Relaxed structures from a DFT study of these cases:
- dichlorobis(cyclopentadienyl)hafnium adsorbed on a full inhibitor layer of bis(dimethylamino)dimethylsilane (bound by SiMe2(NMe2)2 + H* → SiC4H12N* + C2H7N; 1.7 per nm²) on amorphous HfO2 with 6.7 OH per nm²
- the reaction O-H* + HfCp2Cl2 → O-Hf(C5H5)2Cl* + HCl (HfCp2Cl2 = dichlorobis(cyclopentadienyl)hafnium) at a full inhibitor layer of bis(dimethylamino)dimethylsilane (bound by SiMe2(NMe2)2 + H* → SiC4H12N* + C2H7N; 1.7 per nm²) on amorphous HfO2 with 6.7 OH per nm²
- the reaction O-H* + HfCp2Cl2 → O-Hf(C5H5)Cl2* + CpH (HfCp2Cl2 = dichlorobis(cyclopentadienyl)hafnium) at a full inhibitor layer of bis(dimethylamino)dimethylsilane (bound by SiMe2(NMe2)2 + H* → SiC4H12N* + C2H7N; 1.7 per nm²) on amorphous HfO2 with 6.7 OH per nm²
- the reaction O-[C4H12NSi]* + HfCp2Cl2 → O-Hf(C5H5)2Cl* + [C4H12NSi]Cl (HfCp2Cl2 = dichlorobis(cyclopentadienyl)hafnium) at a full inhibitor layer of bis(dimethylamino)dimethylsilane (bound by SiMe2(NMe2)2 + H* → SiC4H12N* + C2H7N; 1.7 per nm²) on amorphous HfO2 with 6.7 OH per nm²
- dichlorobis(cyclopentadienyl)hafnium adsorbed on a full inhibitor layer of bis(dimethylamino)dimethylsilane (bound by SiMe2(NMe2)2 + H* → SiC4H12N* + C2H7N; 1.7 per nm²), less one molecule per cell, on amorphous HfO2 with 6.7 OH per nm²
- the reaction O-H* + HfCp2Cl2 → O-Hf(C5H5)2Cl* + HCl (HfCp2Cl2 = dichlorobis(cyclopentadienyl)hafnium) at a full inhibitor layer of bis(dimethylamino)dimethylsilane (bound by SiMe2(NMe2)2 + H* → SiC4H12N* + C2H7N; 1.7 per nm²), less one molecule per cell, on amorphous HfO2 with 6.7 OH per nm²
- the reaction O-H* + HfCp2Cl2 → O-Hf(C5H5)Cl2* + CpH (HfCp2Cl2 = dichlorobis(cyclopentadienyl)hafnium) at a full inhibitor layer of bis(dimethylamino)dimethylsilane (bound by SiMe2(NMe2)2 + H* → SiC4H12N* + C2H7N; 1.7 per nm²), less one molecule per cell, on amorphous HfO2 with 6.7 OH per nm²
- the reaction O-[C4H12NSi]* + HfCp2Cl2 → O-Hf(C5H5)2Cl* + [C4H12NSi]Cl (HfCp2Cl2 = dichlorobis(cyclopentadienyl)hafnium) at a full inhibitor layer of bis(dimethylamino)dimethylsilane (bound by SiMe2(NMe2)2 + H* → SiC4H12N* + C2H7N; 1.7 per nm²), less one molecule per cell, on amorphous HfO2 with 6.7 OH per nm²

They can include metastable forms and reference structures, such as a clean host or a free molecule. Learned potentials proposed many of the starting structures, and made any amorphous part.

A slab (C18Cl2H46Hf29N2O63Si2), relaxed in r2SCAN+rVV10 with the first 49 atoms held:
162
Lattice="11.0452 0 0 -0.3012 10.8186 0 0 0 32.5" pbc="T T F"
H 3.936 6.808 6
O 4.147 7.473 6.655
H 0.503 1.544 7.021
H 2.618 3.776 7.005
O 1.034 0.885 7.479
O 1.971 3.436 7.627
H 6.892 8.544 7.691
O 1.544 9.102 7.869
O 9.528 8.735 8.066
Hf 3.057 7.979 8.209
H 4.377 10.627 8.22
O 2.018 6.307 8.3
O 4.565 9.685 8.312
O 6.901 8.257 8.61
Hf -0.088 9.996 8.559
O 10.165 4.413 8.75
Hf 2.333 1.742 8.914
O 4.261 1.958 8.916
Hf 1.026 4.792 8.981
H 6.879 6.044 8.958
O 9.872 0.572 9.287
O 6.962 5.309 9.578
O 7.571 2.533 9.751
Hf 8.725 8.243 9.782
O 1.72 0.124 9.932
Hf 5.617 9.168 10.042
O 1.548 3.061 10.13
Hf 8.717 4.309 10.109
O 3.958 7.954 10.117
Hf 5.618 2.347 10.356
O 9.403 6.454 10.389
O 10.53 9.066 10.431
O 5.564 0.263 10.567
Hf 8.797 1.012 10.78
O 7.66 9.826 10.836
O 0.983 5.385 10.872
O 5.046 4.194 10.951
O 6.887 7.56 10.973
O 9.74 2.813 11.216
Hf 6.206 5.764 11.69
O 1.466 8.172 11.661
Hf 0.733 10.249 11.7
Hf -0.152 6.857 11.828
Hf 0.517 3.438 11.92
O 7.726 4.499 11.956
O 4.279 2.079 12.061
O 6.846 1.814 12.203
Hf 3.387 7.977 12.179
O 5.192 9.052 12.168
O 9.963 0.174 12.267
O 4.185 6.122 12.348
O 0.994 1.491 12.354
O 2.784 10.185 12.547
Hf 5.154 0.3 12.631
O 10.292 5.042 12.604
Hf 7.389 8.714 12.731
Hf 4.041 3.959 12.827
O 9.411 8.103 12.782
O 2.073 3.992 13.154
O 6.761 6.898 13.465
O 6.697 10.473 13.476
Hf 7.493 3.15 13.593
O 5.81 4.305 13.618
O 0.451 9.91 13.732
O 0.378 6.885 13.927
Hf 10.791 1.07 14.001
O -0.056 3.161 14.225
O 3.006 8.113 14.237
O 8.864 1.745 14.278
O 4.451 0.066 14.528
Hf 10.233 5.164 14.59
Hf 10.153 8.603 14.737
O 8.292 4.709 14.822
O 7.956 8.789 14.815
Hf 2.252 10.077 14.756
O 3.863 2.775 14.896
H 5.81 4.893 14.95
O 6.546 1.891 15.043
Hf 7.899 0.152 15.134
O 1.56 1.224 15.091
Hf 1.884 3.328 15.121
O 3.258 5.231 15.098
Hf 7.405 6.745 15.358
Hf 1.937 6.799 15.377
O 9.624 10.529 15.4
O 9.448 6.861 15.628
O 0.772 5.051 15.816
O 5.898 5.352 15.87
O 1.005 8.625 15.868
Hf 4.874 1.41 15.976
O 6.202 10.765 16.683
O 6.464 7.848 16.778
O 3.077 10.755 16.761
Hf 4.207 4.861 16.898
H 6.08 9.811 16.88
O 2.489 3.561 17.184
O 2.987 6.618 17.209
H 8.147 3.693 17.302
O 5.034 2.943 17.397
H 5.912 7.364 17.404
H -0.033 10.229 17.503
H 1.772 3.999 17.67
H 8.452 5.941 17.844
H 2.949 7.429 17.785
H 0.678 1.075 17.902
H 8.058 2.035 17.895
H 5.809 3.095 18.028
C 0.825 0.032 18.202
C 8.158 3.081 18.207
Si 2.352 10.523 18.214
O 5.222 5.485 18.565
H 9.132 3.2 18.696
C 8.066 6.144 18.847
N 2.694 8.886 18.801
H 7.847 7.212 18.899
H 4.775 9.222 18.877
H 0.688 8.292 19.037
H 3.141 1.928 19.132
N 7.03 3.427 19.077
H 0.104 10.72 19.204
C 3.375 0.908 19.448
Cl 0.51 4.753 19.434
Si 6.597 5.124 19.368
H 6.557 1.427 19.496
H 8.898 5.936 19.528
H 4.255 7.675 19.549
C 3.992 8.736 19.465
H 4.456 0.829 19.562
C 1.626 8.271 19.591
H 1.862 7.223 19.782
C 6.719 2.369 20.033
H 3.329 5.397 20.138
H 10.704 2.007 20.29
H 2.92 0.725 20.429
H 4.002 9.173 20.476
H 5.803 2.608 20.576
H 1.471 8.765 20.564
H 7.516 2.195 20.764
H 3.352 2.914 21.131
H 8.875 3.812 21.065
C 3.113 5.13 21.161
C 6.372 5.403 21.202
C 10.59 2.407 21.286
H 5.899 6.376 21.363
C 9.617 3.351 21.698
C 3.131 3.813 21.687
H 5.755 4.659 21.705
H 7.346 5.434 21.699
Hf 0.769 4.527 21.821
H 2.626 7.076 22.107
C 2.769 6.011 22.198
H 1.22 1.456 22.388
C 0.379 2.131 22.386
Cl 10.695 6.563 22.427
C 9.829 3.629 23.064
C 2.833 3.897 23.07
C 2.58 5.249 23.382
C 10.959 2.899 23.491
H 9.265 4.329 23.66
H 2.784 3.067 23.757
H 2.287 5.639 24.345
H 0.333 2.904 24.486

A slab (C18Cl2H46Hf29N2O63Si2), relaxed in r2SCAN+rVV10 with the first 49 atoms held:
162
Lattice="11.0452 0 0 -0.3012 10.8186 0 0 0 32.5" pbc="T T F"
H 3.936 6.808 6
O 4.147 7.473 6.655
H 0.503 1.544 7.021
H 2.618 3.776 7.005
O 1.034 0.885 7.479
O 1.971 3.436 7.627
H 6.892 8.544 7.691
O 1.544 9.102 7.869
O 9.528 8.735 8.066
Hf 3.057 7.979 8.209
H 4.377 10.627 8.22
O 2.018 6.307 8.3
O 4.565 9.685 8.312
O 6.901 8.257 8.61
Hf -0.088 9.996 8.559
O 10.165 4.413 8.75
Hf 2.333 1.742 8.914
O 4.261 1.958 8.916
Hf 1.026 4.792 8.981
H 6.879 6.044 8.958
O 9.872 0.572 9.287
O 6.962 5.309 9.578
O 7.571 2.533 9.751
Hf 8.725 8.243 9.782
O 1.72 0.124 9.932
Hf 5.617 9.168 10.042
O 1.548 3.061 10.13
Hf 8.717 4.309 10.109
O 3.958 7.954 10.117
Hf 5.618 2.347 10.356
O 9.403 6.454 10.389
O 10.53 9.066 10.431
O 5.564 0.263 10.567
Hf 8.797 1.012 10.78
O 7.66 9.826 10.836
O 0.983 5.385 10.872
O 5.046 4.194 10.951
O 6.887 7.56 10.973
O 9.74 2.813 11.216
Hf 6.206 5.764 11.69
O 1.466 8.172 11.661
Hf 0.733 10.249 11.7
Hf -0.152 6.857 11.828
Hf 0.517 3.438 11.92
O 7.726 4.499 11.956
O 4.279 2.079 12.061
O 6.846 1.814 12.203
Hf 3.387 7.977 12.179
O 5.192 9.052 12.168
O 9.966 0.173 12.266
O 4.182 6.121 12.345
O 0.996 1.49 12.354
Hf 5.152 0.3 12.633
O 10.292 5.04 12.602
O 2.785 10.186 12.551
Hf 7.387 8.709 12.735
Hf 4.04 3.963 12.822
O 9.409 8.101 12.789
O 2.073 3.988 13.149
O 6.753 6.9 13.464
O 6.696 10.469 13.481
Hf 7.493 3.147 13.592
O 5.811 4.301 13.609
O 0.453 9.909 13.733
O 0.378 6.882 13.923
Hf 10.792 1.066 13.999
O -0.057 3.158 14.223
O 3.011 8.118 14.24
O 8.866 1.741 14.276
O 4.452 0.08 14.531
Hf 10.236 5.161 14.588
Hf 10.156 8.603 14.744
O 8.292 4.71 14.822
O 7.95 8.781 14.826
Hf 2.255 10.084 14.763
O 3.868 2.785 14.912
H 5.795 4.908 14.926
O 6.553 1.89 15.05
Hf 7.902 0.149 15.136
O 1.565 1.22 15.092
Hf 1.884 3.325 15.114
O 3.247 5.231 15.081
Hf 7.425 6.731 15.362
Hf 1.936 6.802 15.368
O 9.625 10.527 15.403
O 9.463 6.853 15.638
O 0.766 5.047 15.821
O 5.881 5.367 15.845
O 1.002 8.627 15.869
Hf 4.879 1.418 15.988
O 6.22 10.782 16.702
O 3.109 10.746 16.769
Hf 4.202 4.862 16.883
O 6.62 7.742 16.908
H 6.1 9.847 16.957
O 2.469 3.564 17.168
O 2.968 6.613 17.191
O 5.028 2.956 17.402
H 7.827 4.057 17.36
H 6.064 7.235 17.516
H 1.76 4.037 17.624
H 0.086 10.332 17.558
H 8.074 2.379 17.823
H 2.973 7.417 17.775
H 0.846 1.151 18.015
H 5.72 3.073 18.135
C 8.012 3.401 18.214
C 0.952 0.096 18.286
Si 2.468 10.526 18.266
O 5.194 5.552 18.522
H 8.315 6.312 18.611
H 8.986 3.659 18.653
N 2.751 8.861 18.822
H 4.845 9.097 18.937
H 0.73 8.309 18.999
N 6.914 3.49 19.178
H 3.373 1.887 19.266
H 0.204 10.77 19.274
H 4.733 0.77 19.382
C 3.646 0.847 19.458
C 4.029 8.647 19.508
Si 6.331 5.113 19.592
C 7.784 6.288 19.565
H 4.236 7.574 19.583
C 1.657 8.242 19.569
H 6.987 1.451 19.662
H 1.876 7.181 19.731
H 7.458 7.312 19.765
H 10.719 2.689 20.048
C 6.964 2.421 20.171
Cl 2.025 4.396 20.2
H 8.507 6.009 20.34
H 3.384 0.614 20.496
H 4.041 9.079 20.521
H 1.502 8.709 20.557
H 6.077 2.448 20.805
H 7.853 2.476 20.811
C 10.723 2.572 21.119
C 5.625 5.062 21.314
H 1.173 0.96 21.418
H 4.751 4.412 21.382
H 5.31 6.073 21.589
H 0.244 6.807 21.665
C 0.463 1.652 21.841
H 9.311 4.153 21.803
C 9.999 3.357 22.046
H 2.901 6.655 21.986
H 6.353 4.728 22.058
Hf 1.315 3.948 22.447
C 0.754 6.387 22.519
C 2.162 6.318 22.696
C 0.197 1.836 23.22
Cl 3.244 2.731 23.203
C 10.308 2.882 23.351
C 0.147 5.799 23.646
H 10.13 5.71 23.815
C 2.417 5.675 23.917
H 0.663 1.294 24.028
H 9.902 3.255 24.278
H 3.39 5.431 24.311
C 1.173 5.324 24.501
H 1.034 4.81 25.441

A slab (C18Cl2H46Hf29N2O63Si2), relaxed in r2SCAN+rVV10 with the first 49 atoms held:
162
Lattice="11.0452 0 0 -0.3012 10.8186 0 0 0 32.5" pbc="T T F"
H 3.936 6.808 6
O 4.147 7.473 6.655
H 0.503 1.544 7.021
H 2.618 3.776 7.005
O 1.034 0.885 7.479
O 1.971 3.436 7.627
H 6.892 8.544 7.691
O 1.544 9.102 7.869
O 9.528 8.735 8.066
Hf 3.057 7.979 8.209
H 4.377 10.627 8.22
O 2.018 6.307 8.3
O 4.565 9.685 8.312
O 6.901 8.257 8.61
Hf -0.088 9.996 8.559
O 10.165 4.413 8.75
Hf 2.333 1.742 8.914
O 4.261 1.958 8.916
Hf 1.026 4.792 8.981
H 6.879 6.044 8.958
O 9.872 0.572 9.287
O 6.962 5.309 9.578
O 7.571 2.533 9.751
Hf 8.725 8.243 9.782
O 1.72 0.124 9.932
Hf 5.617 9.168 10.042
O 1.548 3.061 10.13
Hf 8.717 4.309 10.109
O 3.958 7.954 10.117
Hf 5.618 2.347 10.356
O 9.403 6.454 10.389
O 10.53 9.066 10.431
O 5.564 0.263 10.567
Hf 8.797 1.012 10.78
O 7.66 9.826 10.836
O 0.983 5.385 10.872
O 5.046 4.194 10.951
O 6.887 7.56 10.973
O 9.74 2.813 11.216
Hf 6.206 5.764 11.69
O 1.466 8.172 11.661
Hf 0.733 10.249 11.7
Hf -0.152 6.857 11.828
Hf 0.517 3.438 11.92
O 7.726 4.499 11.956
O 4.279 2.079 12.061
O 6.846 1.814 12.203
Hf 3.387 7.977 12.179
O 5.192 9.052 12.168
O 9.964 0.171 12.266
O 4.18 6.117 12.344
O 0.993 1.488 12.353
O 2.787 10.184 12.547
Hf 5.154 0.299 12.632
O 10.295 5.039 12.602
Hf 7.386 8.704 12.737
Hf 4.036 3.97 12.813
O 9.409 8.101 12.789
O 2.073 3.958 13.155
O 6.749 6.897 13.463
O 6.697 10.465 13.484
Hf 7.492 3.143 13.595
O 5.804 4.286 13.607
O 0.455 9.909 13.732
O 0.383 6.88 13.918
Hf 10.795 1.067 13.999
O -0.06 3.156 14.232
O 3.017 8.119 14.237
O 8.867 1.738 14.273
O 4.446 0.101 14.526
Hf 10.237 5.159 14.588
Hf 10.159 8.602 14.745
O 8.291 4.715 14.81
O 7.948 8.776 14.831
Hf 2.256 10.088 14.761
H 5.791 4.914 14.905
O 3.87 2.803 14.989
Hf 7.907 0.146 15.137
O 1.57 1.219 15.09
O 6.559 1.884 15.058
Hf 1.879 3.33 15.133
O 3.232 5.221 15.057
Hf 7.435 6.725 15.365
Hf 1.939 6.802 15.36
O 9.628 10.524 15.402
O 9.473 6.852 15.631
O 0.765 5.05 15.823
O 5.873 5.374 15.824
O 1.003 8.628 15.866
Hf 4.893 1.406 16.009
O 6.232 10.77 16.708
O 3.125 10.72 16.765
Hf 4.206 4.822 16.854
O 6.671 7.692 16.956
H 6.12 9.842 16.984
O 2.445 3.587 17.213
O 2.99 6.597 17.162
O 5.047 2.936 17.426
H 7.71 4.576 17.385
H 8.128 2.877 17.456
H 0.135 10.483 17.51
H 1.73 4.09 17.629
H 6.098 7.188 17.55
H 3.016 7.39 17.753
H 0.946 1.249 18.085
H 5.784 3.079 18.12
C 8.017 3.782 18.067
C 1.004 0.175 18.291
Si 2.497 10.5 18.267
H 8.989 4.034 18.508
O 5.137 5.525 18.519
H 0.633 8.322 18.624
N 2.667 8.823 18.818
N 6.983 3.578 19.086
H 7.975 6.671 19.123
H 4.861 0.621 19.337
H 3.565 1.812 19.255
C 1.453 8.183 19.328
H 4.724 8.979 19.261
H 0.224 10.797 19.253
C 3.781 0.758 19.447
H 7.496 1.568 19.395
H 1.614 7.105 19.433
Si 6.18 5.046 19.669
H 3.992 7.44 19.695
C 3.82 8.522 19.669
C 7.338 2.482 19.982
Cl 0.253 4.546 20.039
C 7.421 6.387 20.021
H 1.153 8.579 20.312
H 1.363 1.889 20.413
H 6.916 7.286 20.385
H 3.524 0.528 20.485
H 8.254 2.693 20.547
H 6.531 2.292 20.691
H 3.688 8.878 20.703
H 8.135 6.061 20.783
H 4.506 3.798 20.98
C 5.234 4.582 21.21
H 2.443 6.234 21.414
C 1.156 1.928 21.469
H 10.049 1.382 21.57
H 4.685 5.461 21.558
H -0.01 7.207 21.884
H 5.881 4.244 22.023
C 10.959 1.662 22.078
H 3.099 2.599 22.321
C 1.872 6.095 22.319
Hf 0.346 4.117 22.405
C 2.065 2.33 22.474
C 0.577 6.616 22.569
Cl 9.031 4.202 22.876
C 2.258 5.326 23.435
C 0.059 1.866 23.475
H 3.196 4.803 23.546
C 1.385 2.274 23.721
C 0.175 6.183 23.848
H 10.323 1.761 24.211
H 10.271 6.389 24.315
C 1.197 5.364 24.38
H 1.812 2.502 24.685
H 1.185 4.884 25.346

A slab (C8H36Hf28N2O63Si2), relaxed in r2SCAN+rVV10 with the first 49 atoms held:
139
Lattice="11.0452 0 0 -0.3012 10.8186 0 0 0 30" pbc="T T F"
H 3.936 6.808 6
O 4.147 7.473 6.655
H 0.503 1.544 7.021
H 2.618 3.776 7.005
O 1.034 0.885 7.479
O 1.971 3.436 7.627
H 6.892 8.544 7.691
O 1.544 9.102 7.87
O 9.528 8.735 8.066
Hf 3.057 7.979 8.209
H 4.377 10.627 8.22
O 2.018 6.307 8.3
O 4.565 9.685 8.312
O 6.901 8.257 8.61
Hf -0.088 9.996 8.559
O 10.165 4.413 8.75
Hf 2.333 1.742 8.914
O 4.261 1.958 8.916
Hf 1.026 4.792 8.981
H 6.879 6.044 8.958
O 9.872 0.572 9.287
O 6.962 5.309 9.578
O 7.571 2.533 9.751
Hf 8.725 8.243 9.782
O 1.72 0.124 9.932
Hf 5.617 9.168 10.042
O 1.548 3.061 10.13
Hf 8.717 4.309 10.109
O 3.958 7.954 10.117
Hf 5.618 2.347 10.356
O 9.403 6.454 10.389
O 10.53 9.066 10.431
O 5.564 0.263 10.567
Hf 8.797 1.012 10.78
O 7.66 9.826 10.836
O 0.983 5.385 10.872
O 5.046 4.194 10.951
O 6.887 7.56 10.973
O 9.74 2.813 11.216
Hf 6.206 5.764 11.69
O 1.466 8.172 11.661
Hf 0.733 10.249 11.7
Hf -0.152 6.857 11.828
Hf 0.517 3.438 11.92
O 7.726 4.499 11.956
O 4.279 2.079 12.061
O 6.846 1.814 12.203
Hf 3.387 7.977 12.179
O 5.192 9.052 12.168
O 9.965 0.17 12.264
O 0.993 1.486 12.35
O 4.178 6.117 12.341
O 2.79 10.184 12.547
Hf 5.153 0.298 12.632
O 10.293 5.038 12.599
Hf 7.385 8.702 12.739
Hf 4.038 3.974 12.809
O 9.409 8.101 12.79
O 2.077 3.948 13.15
O 6.749 6.896 13.465
O 6.694 10.464 13.485
Hf 7.492 3.141 13.596
O 5.804 4.286 13.607
O 0.457 9.91 13.732
O 0.383 6.876 13.915
Hf 10.795 1.065 13.995
O -0.059 3.155 14.225
O 3.02 8.122 14.239
O 8.867 1.736 14.268
O 4.443 0.111 14.528
Hf 10.236 5.157 14.585
Hf 10.161 8.601 14.745
O 8.292 4.71 14.817
O 7.946 8.772 14.835
Hf 2.258 10.088 14.763
H 5.793 4.915 14.905
O 3.88 2.815 15.02
O 3.228 5.223 15.042
Hf 7.909 0.144 15.137
O 1.572 1.222 15.088
O 6.562 1.883 15.063
Hf 1.881 3.325 15.126
Hf 7.44 6.72 15.37
Hf 1.94 6.804 15.36
O 9.629 10.524 15.397
O 9.477 6.848 15.629
O 0.763 5.045 15.824
O 5.873 5.373 15.826
O 1.002 8.626 15.862
Hf 4.899 1.399 16.021
O 6.237 10.767 16.71
Hf 4.2 4.812 16.84
O 3.123 10.72 16.769
O 6.702 7.665 16.983
H 6.131 9.84 16.994
O 2.426 3.603 17.21
O 2.972 6.587 17.162
O 5.038 2.927 17.442
H 1.709 4.16 17.541
H 7.622 4.547 17.533
H 6.119 7.164 17.57
H 0.091 10.21 17.623
H 8.173 2.893 17.737
H 3.009 7.383 17.757
H 0.827 1.058 17.99
H 5.715 3.048 18.188
C 0.965 0.02 18.305
C 7.948 3.819 18.278
Si 2.485 10.484 18.268
O 5.089 5.514 18.52
H 8.872 4.178 18.75
N 2.811 8.83 18.817
H 4.901 9.116 18.874
H 0.81 8.228 19.046
H 3.348 1.87 19.213
N 6.878 3.587 19.251
H 0.256 10.735 19.314
H 4.717 0.778 19.439
H 7.767 6.72 19.399
C 3.626 0.842 19.457
H 4.345 7.583 19.536
C 4.112 8.65 19.468
C 1.75 8.19 19.595
H 7.512 1.634 19.688
Si 5.994 5.029 19.774
H 2 7.137 19.762
C 7.252 2.559 20.215
C 7.187 6.374 20.259
H 3.301 0.632 20.481
H 4.143 9.08 20.479
H 1.602 8.657 20.581
H 6.658 7.243 20.661
H 8.119 2.851 20.824
H 6.418 2.343 20.883
H 4.307 3.653 20.959
H 7.885 6.028 21.026
C 4.915 4.527 21.207
H 4.231 5.347 21.442
H 5.483 4.302 22.112

A slab (C8H36Hf28N2O63Si2), relaxed in r2SCAN+rVV10 with the first 49 atoms held:
139
Lattice="11.0452 0 0 -0.3012 10.8186 0 0 0 30" pbc="T T F"
H 3.936 6.808 6
O 4.147 7.473 6.655
H 0.503 1.544 7.021
H 2.618 3.776 7.005
O 1.034 0.885 7.479
O 1.971 3.436 7.627
H 6.892 8.544 7.691
O 1.544 9.102 7.87
O 9.528 8.735 8.066
Hf 3.057 7.979 8.209
H 4.377 10.627 8.22
O 2.018 6.307 8.3
O 4.565 9.685 8.312
O 6.901 8.257 8.61
Hf -0.088 9.996 8.559
O 10.165 4.413 8.75
Hf 2.333 1.742 8.914
O 4.261 1.958 8.916
Hf 1.026 4.792 8.981
H 6.879 6.044 8.958
O 9.872 0.572 9.287
O 6.962 5.309 9.578
O 7.571 2.533 9.751
Hf 8.725 8.243 9.782
O 1.72 0.124 9.932
Hf 5.617 9.168 10.042
O 1.548 3.061 10.13
Hf 8.717 4.309 10.109
O 3.958 7.954 10.117
Hf 5.618 2.347 10.356
O 9.403 6.454 10.389
O 10.53 9.066 10.431
O 5.564 0.263 10.567
Hf 8.797 1.012 10.78
O 7.66 9.826 10.836
O 0.983 5.385 10.872
O 5.046 4.194 10.951
O 6.887 7.56 10.973
O 9.74 2.813 11.216
Hf 6.206 5.764 11.69
O 1.466 8.172 11.661
Hf 0.733 10.249 11.7
Hf -0.152 6.857 11.828
Hf 0.517 3.438 11.92
O 7.726 4.499 11.956
O 4.279 2.079 12.061
O 6.846 1.814 12.203
Hf 3.387 7.977 12.179
O 5.192 9.052 12.168
O 9.966 0.172 12.264
O 4.179 6.118 12.343
O 0.994 1.488 12.352
O 2.789 10.185 12.548
Hf 5.151 0.298 12.632
O 10.292 5.038 12.599
Hf 7.384 8.702 12.739
Hf 4.038 3.97 12.814
O 9.409 8.101 12.79
O 2.075 3.962 13.151
O 6.75 6.896 13.465
O 6.695 10.465 13.483
Hf 7.491 3.144 13.594
O 5.805 4.292 13.61
O 0.456 9.911 13.732
O 0.385 6.876 13.915
Hf 10.794 1.066 13.996
O -0.058 3.157 14.226
O 3.019 8.122 14.24
O 8.867 1.739 14.27
O 4.447 0.097 14.53
Hf 10.238 5.158 14.585
Hf 10.16 8.603 14.743
O 8.293 4.712 14.817
O 7.945 8.773 14.835
Hf 2.256 10.086 14.765
H 5.789 4.92 14.913
O 3.873 2.801 14.977
Hf 7.907 0.147 15.134
O 1.568 1.222 15.094
O 6.559 1.886 15.059
Hf 1.883 3.324 15.122
O 3.232 5.225 15.055
Hf 7.442 6.72 15.369
Hf 1.94 6.804 15.361
O 9.626 10.525 15.395
O 9.479 6.85 15.627
O 0.764 5.047 15.826
O 5.871 5.38 15.832
O 1.003 8.627 15.858
Hf 4.891 1.405 16.007
O 6.233 10.773 16.706
O 3.115 10.728 16.773
Hf 4.199 4.834 16.856
O 6.717 7.666 16.988
H 6.129 9.845 16.984
O 2.433 3.608 17.207
O 2.972 6.603 17.172
O 5.031 2.938 17.423
H 1.709 4.168 17.521
H 7.651 4.589 17.531
H 8.154 2.912 17.644
H 6.138 7.166 17.581
H 0.115 9.99 17.737
H 3.013 7.399 17.77
H 0.739 0.894 17.896
H 5.724 3.056 18.156
C 7.961 3.816 18.235
Si 2.492 10.479 18.276
C 0.655 10.731 18.326
O 5.1 5.517 18.539
H 8.9 4.123 18.715
H 4.976 9.215 18.725
N 2.901 8.843 18.832
H 3.268 1.894 19.208
N 6.895 3.568 19.207
H 0.945 8.197 19.268
H 4.684 0.861 19.417
H 7.786 6.709 19.393
H 4.536 7.668 19.447
C 4.256 8.723 19.381
H 0.279 10.719 19.352
C 3.591 0.879 19.451
H 7.481 1.585 19.57
C 1.933 8.208 19.729
Si 6.024 5.004 19.771
H 2.233 7.171 19.914
C 7.259 2.5 20.131
C 7.233 6.334 20.258
H 4.342 9.172 20.382
H 3.29 0.658 20.48
H 8.149 2.748 20.727
H 6.719 7.188 20.707
H 1.862 8.712 20.705
H 6.435 2.287 20.81
H 4.321 3.637 20.935
H 7.955 5.962 20.991
C 4.959 4.483 21.206
H 4.305 5.314 21.482
H 5.535 4.208 22.092
